Relaxed structures from a DFT study of Al(EtCp)(CH3) adsorbed on Al-terminated RuAl(100)

They can include metastable forms and reference structures, such as a clean host or a free molecule. Learned potentials proposed many of the starting structures, and made any amorphous part.

A slab (Al49C8H12Ru36), relaxed in rev-vdW-DF2 with the first 48 atoms held:
105
Lattice="10.7907 0 0 -4.1503 9.9606 0 0 0 27.5" pbc="T T F"
Al 0 0 6
Al 4.15 0.83 6
Al 8.3 1.66 6
Al 1.66 2.49 6
Al 5.81 3.32 6
Al -0.83 4.15 6
Al 3.32 4.98 6
Al 7.471 5.81 6
Al 0.83 6.64 6
Al 4.98 7.471 6
Al -1.66 8.3 6
Al 2.49 9.131 6
Ru 2.075 0.415 7.496
Ru 6.225 1.245 7.496
Ru -0.415 2.075 7.496
Ru 3.735 2.905 7.496
Ru 7.886 3.735 7.496
Ru 1.245 4.565 7.496
Ru 5.395 5.395 7.496
Ru -1.245 6.225 7.496
Ru 2.905 7.056 7.496
Ru 7.055 7.886 7.496
Ru 0.415 8.716 7.496
Ru 4.565 9.546 7.496
Al 0 0 8.993
Al 4.15 0.83 8.993
Al 8.3 1.66 8.993
Al 1.66 2.49 8.993
Al 5.81 3.32 8.993
Al -0.83 4.15 8.993
Al 3.32 4.98 8.993
Al 7.471 5.81 8.993
Al 0.83 6.64 8.993
Al 4.98 7.471 8.993
Al -1.66 8.3 8.993
Al 2.49 9.131 8.993
Ru 2.075 0.415 10.489
Ru 6.225 1.245 10.489
Ru -0.415 2.075 10.489
Ru 3.735 2.905 10.489
Ru 7.886 3.735 10.489
Ru 1.245 4.565 10.489
Ru 5.395 5.395 10.489
Ru -1.245 6.225 10.489
Ru 2.905 7.056 10.489
Ru 7.055 7.886 10.489
Ru 0.415 8.716 10.489
Ru 4.565 9.546 10.489
Al 4.16 0.832 11.963
Al 8.286 1.684 11.99
Al 1.654 2.497 11.956
Al 5.845 3.312 12.009
Al -0.851 4.157 11.996
Al 3.321 4.986 11.974
Al 7.494 5.783 12.006
Al 0.82 6.639 11.973
Al 4.975 7.469 11.961
Al -1.663 8.291 11.966
Al 2.485 9.135 11.971
Al 6.639 9.959 11.955
Ru 5.41 5.396 13.443
Ru 2.074 0.416 13.498
Ru 6.218 1.264 13.545
Ru -0.416 2.079 13.498
Ru 3.723 2.912 13.492
Ru 1.288 4.578 13.523
Ru -1.27 6.226 13.545
Ru 2.91 7.042 13.53
Ru 7.044 7.888 13.515
Ru 0.407 8.722 13.51
Ru 4.569 9.512 13.497
Ru 7.87 3.744 13.88
Al 0.004 0.007 14.761
Al 4.138 0.846 14.785
Al 8.332 1.527 14.788
Al 1.666 2.486 14.773
Al -0.703 4.178 14.801
Al 0.829 6.649 14.786
Al 4.974 7.42 14.843
Al -1.668 8.307 14.786
Al 2.485 9.122 14.774
Al 3.388 4.988 14.944
Al 5.6 3.368 14.96
Al 7.367 5.962 14.987
Al 7.645 3.806 16.384
C 4.204 4.939 16.893
C 5.636 4.294 17.002
C 6.621 5.554 17.079
H 6.988 8.468 17.163
C 4.399 6.34 17.269
C 5.713 6.74 17.29
H 4.604 9.361 17.427
H 3.46 4.417 17.517
H 3.563 7.007 17.497
H -1.205 2.977 17.926
H 5.677 3.707 17.939
C 6.263 8.014 17.869
C 8.486 3.008 17.989
H 7.298 5.519 17.956
H 8.143 1.968 18.123
C 5.222 9.05 18.285
H 6.873 7.73 18.75
H 5.709 9.95 18.684
H 8.213 3.558 18.905
H 4.551 8.653 19.062

A slab (Al49C8H12Ru36), relaxed in rev-vdW-DF2 with the first 48 atoms held:
105
Lattice="10.7907 0 0 -4.1503 9.9606 0 0 0 27.5" pbc="T T F"
Al 0 0 6
Al 4.15 0.83 6
Al 8.3 1.66 6
Al 1.66 2.49 6
Al 5.81 3.32 6
Al -0.83 4.15 6
Al 3.32 4.98 6
Al 7.471 5.81 6
Al 0.83 6.64 6
Al 4.98 7.471 6
Al -1.66 8.3 6
Al 2.49 9.131 6
Ru 2.075 0.415 7.496
Ru 6.225 1.245 7.496
Ru -0.415 2.075 7.496
Ru 3.735 2.905 7.496
Ru 7.886 3.735 7.496
Ru 1.245 4.565 7.496
Ru 5.395 5.395 7.496
Ru -1.245 6.225 7.496
Ru 2.905 7.056 7.496
Ru 7.055 7.886 7.496
Ru 0.415 8.716 7.496
Ru 4.565 9.546 7.496
Al 0 0 8.993
Al 4.15 0.83 8.993
Al 8.3 1.66 8.993
Al 1.66 2.49 8.993
Al 5.81 3.32 8.993
Al -0.83 4.15 8.993
Al 3.32 4.98 8.993
Al 7.471 5.81 8.993
Al 0.83 6.64 8.993
Al 4.98 7.471 8.993
Al -1.66 8.3 8.993
Al 2.49 9.131 8.993
Ru 2.075 0.415 10.489
Ru 6.225 1.245 10.489
Ru -0.415 2.075 10.489
Ru 3.735 2.905 10.489
Ru 7.886 3.735 10.489
Ru 1.245 4.565 10.489
Ru 5.395 5.395 10.489
Ru -1.245 6.225 10.489
Ru 2.905 7.056 10.489
Ru 7.055 7.886 10.489
Ru 0.415 8.716 10.489
Ru 4.565 9.546 10.489
Al 4.164 0.807 11.99
Al 8.291 1.659 11.963
Al 1.662 2.491 11.955
Al 5.815 3.316 11.971
Al -0.827 4.16 11.966
Al 3.326 4.982 11.961
Al 7.481 5.811 11.973
Al 0.807 6.667 12.006
Al 4.979 7.465 11.974
Al -1.639 8.294 11.996
Al 2.455 9.138 12.009
Al -4.144 9.954 11.956
Ru 2.891 7.055 13.444
Ru 2.076 0.412 13.498
Ru 6.233 1.227 13.544
Ru -0.414 2.075 13.498
Ru 3.731 2.939 13.499
Ru 7.894 3.729 13.51
Ru 1.257 4.563 13.515
Ru 5.391 5.409 13.53
Ru -1.22 6.226 13.546
Ru 7.013 7.873 13.521
Ru 4.577 9.539 13.492
Ru 0.43 8.706 13.877
Al 10.784 0.004 14.772
Al 4.121 0.962 14.788
Al 8.313 1.645 14.784
Al 1.656 2.483 14.763
Al 5.816 3.329 14.775
Al -0.822 4.144 14.787
Al 3.328 5.031 14.844
Al 7.471 5.803 14.786
Al -1.788 8.275 14.799
Al 4.913 7.465 14.943
Al 0.936 6.487 14.987
Al 2.698 9.085 14.961
Al 0.648 8.636 16.38
C 4.099 7.521 16.892
C 2.667 8.166 17.001
C 1.683 6.906 17.085
H 1.337 3.977 17.173
C 2.592 5.721 17.297
C 3.906 6.122 17.273
H 3.724 3.108 17.477
H 4.743 5.457 17.501
H 4.845 8.048 17.511
H 3.453 0.378 17.833
C 2.047 4.447 17.883
H 2.629 8.757 17.934
H 1.009 6.947 17.966
C -0.283 9.329 17.983
H -1.133 8.675 18.244
C 3.096 3.43 18.325
H 2.615 2.534 18.742
H 1.423 4.734 18.752
H 0.388 9.367 18.857
H 3.758 3.849 19.097

A slab (Al49C8H12Ru36), relaxed in rev-vdW-DF2 with the first 48 atoms held:
105
Lattice="10.7907 0 0 -4.1503 9.9606 0 0 0 27.5" pbc="T T F"
Al 0 0 6
Al 4.15 0.83 6
Al 8.3 1.66 6
Al 1.66 2.49 6
Al 5.81 3.32 6
Al -0.83 4.15 6
Al 3.32 4.98 6
Al 7.471 5.81 6
Al 0.83 6.64 6
Al 4.98 7.471 6
Al -1.66 8.3 6
Al 2.49 9.131 6
Ru 2.075 0.415 7.496
Ru 6.225 1.245 7.496
Ru -0.415 2.075 7.496
Ru 3.735 2.905 7.496
Ru 7.886 3.735 7.496
Ru 1.245 4.565 7.496
Ru 5.395 5.395 7.496
Ru -1.245 6.225 7.496
Ru 2.905 7.056 7.496
Ru 7.055 7.886 7.496
Ru 0.415 8.716 7.496
Ru 4.565 9.546 7.496
Al 0 0 8.993
Al 4.15 0.83 8.993
Al 8.3 1.66 8.993
Al 1.66 2.49 8.993
Al 5.81 3.32 8.993
Al -0.83 4.15 8.993
Al 3.32 4.98 8.993
Al 7.471 5.81 8.993
Al 0.83 6.64 8.993
Al 4.98 7.471 8.993
Al -1.66 8.3 8.993
Al 2.49 9.131 8.993
Ru 2.075 0.415 10.489
Ru 6.225 1.245 10.489
Ru -0.415 2.075 10.489
Ru 3.735 2.905 10.489
Ru 7.886 3.735 10.489
Ru 1.245 4.565 10.489
Ru 5.395 5.395 10.489
Ru -1.245 6.225 10.489
Ru 2.905 7.056 10.489
Ru 7.055 7.886 10.489
Ru 0.415 8.716 10.489
Ru 4.565 9.546 10.489
Al -0.836 4.168 11.949
Al 0.818 6.64 11.947
Al 4.148 0.826 11.953
Al 8.304 1.641 11.952
Al 1.663 2.478 11.953
Al 5.81 3.33 11.957
Al 3.329 4.982 11.953
Al 7.46 5.833 11.996
Al 5.009 7.471 11.999
Al -1.687 8.3 11.996
Al 2.498 9.133 11.953
Al 6.647 9.935 11.996
Ru 2.073 0.39 13.536
Ru 6.233 1.251 13.511
Ru -0.42 2.102 13.493
Ru 3.739 2.903 13.493
Ru 7.891 3.707 13.5
Ru 1.24 4.559 13.499
Ru 5.404 5.417 13.549
Ru -1.266 6.253 13.517
Ru 2.886 7.047 13.49
Ru 0.418 8.717 13.499
Ru 4.586 9.519 13.534
Ru 7.065 7.887 14.138
Al 4.16 0.841 14.759
Al 8.302 1.632 14.777
Al 1.675 2.49 14.758
Al 5.797 3.322 14.779
Al -0.824 4.18 14.765
Al 3.309 4.96 14.762
Al 0.83 6.626 14.751
Al 2.479 9.139 14.754
Al -0.024 0.186 14.855
Al 7.522 5.63 14.859
Al 4.767 7.427 14.914
Al -1.482 8.333 14.961
Al 6.752 7.811 16.548
H 3.889 7.226 16.944
H 2.672 1.11 17.248
H -0.043 8.581 17.319
C 4.865 7.53 17.37
H -0.976 6.062 17.513
C -1.055 8.294 17.606
H 0.188 1.303 17.752
C -1.521 6.967 17.773
H 4.655 8.482 17.887
H 5.068 6.753 18.128
C -2.052 9.193 18.074
C 2.245 0.717 18.193
C -2.837 7.013 18.273
C 0.96 1.474 18.522
C -3.175 8.419 18.463
H 1.147 2.556 18.566
H 7.374 6.164 18.633
H 3.007 0.93 18.966
H 6.76 8.788 19.025
H 0.545 1.165 19.493

A slab (Al49C8H12Ru36), relaxed in rev-vdW-DF2 with the first 48 atoms held:
105
Lattice="10.7907 0 0 -4.1503 9.9606 0 0 0 27.5" pbc="T T F"
Al 0 0 6
Al 4.15 0.83 6
Al 8.3 1.66 6
Al 1.66 2.49 6
Al 5.81 3.32 6
Al -0.83 4.15 6
Al 3.32 4.98 6
Al 7.471 5.81 6
Al 0.83 6.64 6
Al 4.98 7.471 6
Al -1.66 8.3 6
Al 2.49 9.131 6
Ru 2.075 0.415 7.496
Ru 6.225 1.245 7.496
Ru -0.415 2.075 7.496
Ru 3.735 2.905 7.496
Ru 7.886 3.735 7.496
Ru 1.245 4.565 7.496
Ru 5.395 5.395 7.496
Ru -1.245 6.225 7.496
Ru 2.905 7.056 7.496
Ru 7.055 7.886 7.496
Ru 0.415 8.716 7.496
Ru 4.565 9.546 7.496
Al 0 0 8.993
Al 4.15 0.83 8.993
Al 8.3 1.66 8.993
Al 1.66 2.49 8.993
Al 5.81 3.32 8.993
Al -0.83 4.15 8.993
Al 3.32 4.98 8.993
Al 7.471 5.81 8.993
Al 0.83 6.64 8.993
Al 4.98 7.471 8.993
Al -1.66 8.3 8.993
Al 2.49 9.131 8.993
Ru 2.075 0.415 10.489
Ru 6.225 1.245 10.489
Ru -0.415 2.075 10.489
Ru 3.735 2.905 10.489
Ru 7.886 3.735 10.489
Ru 1.245 4.565 10.489
Ru 5.395 5.395 10.489
Ru -1.245 6.225 10.489
Ru 2.905 7.056 10.489
Ru 7.055 7.886 10.489
Ru 0.415 8.716 10.489
Ru 4.565 9.546 10.489
Al 1.647 2.489 11.948
Al -0.005 0.018 11.951
Al 4.155 0.833 11.951
Al 8.293 1.684 11.997
Al 5.839 3.323 11.999
Al -0.857 4.149 11.996
Al 3.33 4.984 11.954
Al 7.475 5.786 11.996
Al 0.828 6.637 11.951
Al 4.985 7.45 11.953
Al -1.66 8.291 11.954
Al 2.491 9.14 11.955
Ru 2.069 0.411 13.504
Ru 6.231 1.266 13.541
Ru -0.436 2.107 13.529
Ru 3.715 2.899 13.49
Ru 1.248 4.571 13.496
Ru 5.419 5.368 13.541
Ru -1.25 6.204 13.526
Ru 2.913 7.062 13.512
Ru 7.05 7.909 13.498
Ru 0.419 8.716 13.487
Ru 4.572 9.517 13.498
Ru 7.894 3.736 14.143
Al 0.007 0.026 14.762
Al 4.138 0.81 14.76
Al 1.661 2.483 14.752
Al 3.308 4.99 14.757
Al 0.834 6.657 14.755
Al 4.98 7.442 14.781
Al -1.642 8.299 14.764
Al 2.477 9.134 14.776
Al 8.341 1.474 14.86
Al 5.597 3.269 14.915
Al 7.454 5.995 14.862
Al -0.654 4.198 14.958
Al 7.574 3.676 16.554
H 4.707 3.124 16.945
H -0.311 1.289 17.199
H 0.774 4.562 17.322
C 5.722 3.224 17.377
H 1.881 2.47 17.535
H -1.087 6.48 17.544
C -0.264 4.403 17.612
C -1.227 5.429 17.789
H 5.888 2.27 17.907
C -0.127 1.847 18.142
C -0.815 3.175 18.064
H 5.606 4.028 18.125
C 8.381 4.855 18.288
H 1.832 0.937 18.423
C 1.382 1.939 18.366
C 8.634 3.427 18.452
H 7.514 5.397 18.663
H 10.197 1.246 18.941
H 8.011 2.739 19.024
H 1.619 2.484 19.292

A slab (Al49C8H12Ru36), relaxed in rev-vdW-DF2 with the first 48 atoms held:
105
Lattice="10.7907 0 0 -4.1503 9.9606 0 0 0 27.5" pbc="T T F"
Al 0 0 6
Al 4.15 0.83 6
Al 8.3 1.66 6
Al 1.66 2.49 6
Al 5.81 3.32 6
Al -0.83 4.15 6
Al 3.32 4.98 6
Al 7.471 5.81 6
Al 0.83 6.64 6
Al 4.98 7.471 6
Al -1.66 8.3 6
Al 2.49 9.131 6
Ru 2.075 0.415 7.496
Ru 6.225 1.245 7.496
Ru -0.415 2.075 7.496
Ru 3.735 2.905 7.496
Ru 7.886 3.735 7.496
Ru 1.245 4.565 7.496
Ru 5.395 5.395 7.496
Ru -1.245 6.225 7.496
Ru 2.905 7.056 7.496
Ru 7.055 7.886 7.496
Ru 0.415 8.716 7.496
Ru 4.565 9.546 7.496
Al 0 0 8.993
Al 4.15 0.83 8.993
Al 8.3 1.66 8.993
Al 1.66 2.49 8.993
Al 5.81 3.32 8.993
Al -0.83 4.15 8.993
Al 3.32 4.98 8.993
Al 7.471 5.81 8.993
Al 0.83 6.64 8.993
Al 4.98 7.471 8.993
Al -1.66 8.3 8.993
Al 2.49 9.131 8.993
Ru 2.075 0.415 10.489
Ru 6.225 1.245 10.489
Ru -0.415 2.075 10.489
Ru 3.735 2.905 10.489
Ru 7.886 3.735 10.489
Ru 1.245 4.565 10.489
Ru 5.395 5.395 10.489
Ru -1.245 6.225 10.489
Ru 2.905 7.056 10.489
Ru 7.055 7.886 10.489
Ru 0.415 8.716 10.489
Ru 4.565 9.546 10.489
Al 0.004 0.002 11.966
Al 4.153 0.834 11.963
Al 8.295 1.694 11.996
Al 1.659 2.486 11.961
Al 5.85 3.324 12.011
Al -0.866 4.147 12.012
Al 3.326 4.981 11.952
Al 7.486 5.782 12.014
Al 0.808 6.64 11.962
Al 4.99 7.463 11.953
Al -1.665 8.284 11.973
Al 2.482 9.149 11.961
Ru 2.078 0.404 13.514
Ru 6.215 1.274 13.536
Ru -0.407 2.082 13.53
Ru 3.748 2.909 13.5
Ru 1.258 4.572 13.487
Ru 5.402 5.385 13.491
Ru 2.894 7.07 13.491
Ru 7.053 7.88 13.538
Ru 0.408 8.725 13.502
Ru 4.565 9.531 13.486
Ru -1.264 6.209 13.561
Ru 7.896 3.738 13.803
Al 4.96 7.449 14.748
Al -0.003 0.007 14.781
Al 4.148 0.838 14.79
Al 8.309 1.549 14.817
Al 1.69 2.491 14.759
Al 3.323 4.994 14.754
Al 0.827 6.655 14.758
Al -1.654 8.285 14.801
Al 2.478 9.15 14.774
Al -0.67 4.178 14.932
Al 5.69 3.349 15.035
Al 7.394 5.895 14.988
Al 8.075 3.792 16.404
H 5.989 6.107 16.923
C 5.918 3.852 17.027
H 0.237 4.624 16.983
C -0.74 4.134 17.143
C 6.624 5.241 17.167
H 4.91 3.883 17.505
H -0.527 3.158 17.609
C 6.92 3.041 17.886
H -1.218 4.775 17.909
H 6.699 1.993 18.103
H -2.449 7.039 18.521
C 7.186 5.259 18.552
C 7.338 3.967 18.967
C 7.631 6.527 19.205
H 6.769 7.219 19.27
H 7.832 3.653 19.888
H -1.616 5.739 20.527
C -2.521 6.362 20.581
H -2.234 7.336 21.001
H 7.574 5.882 21.284
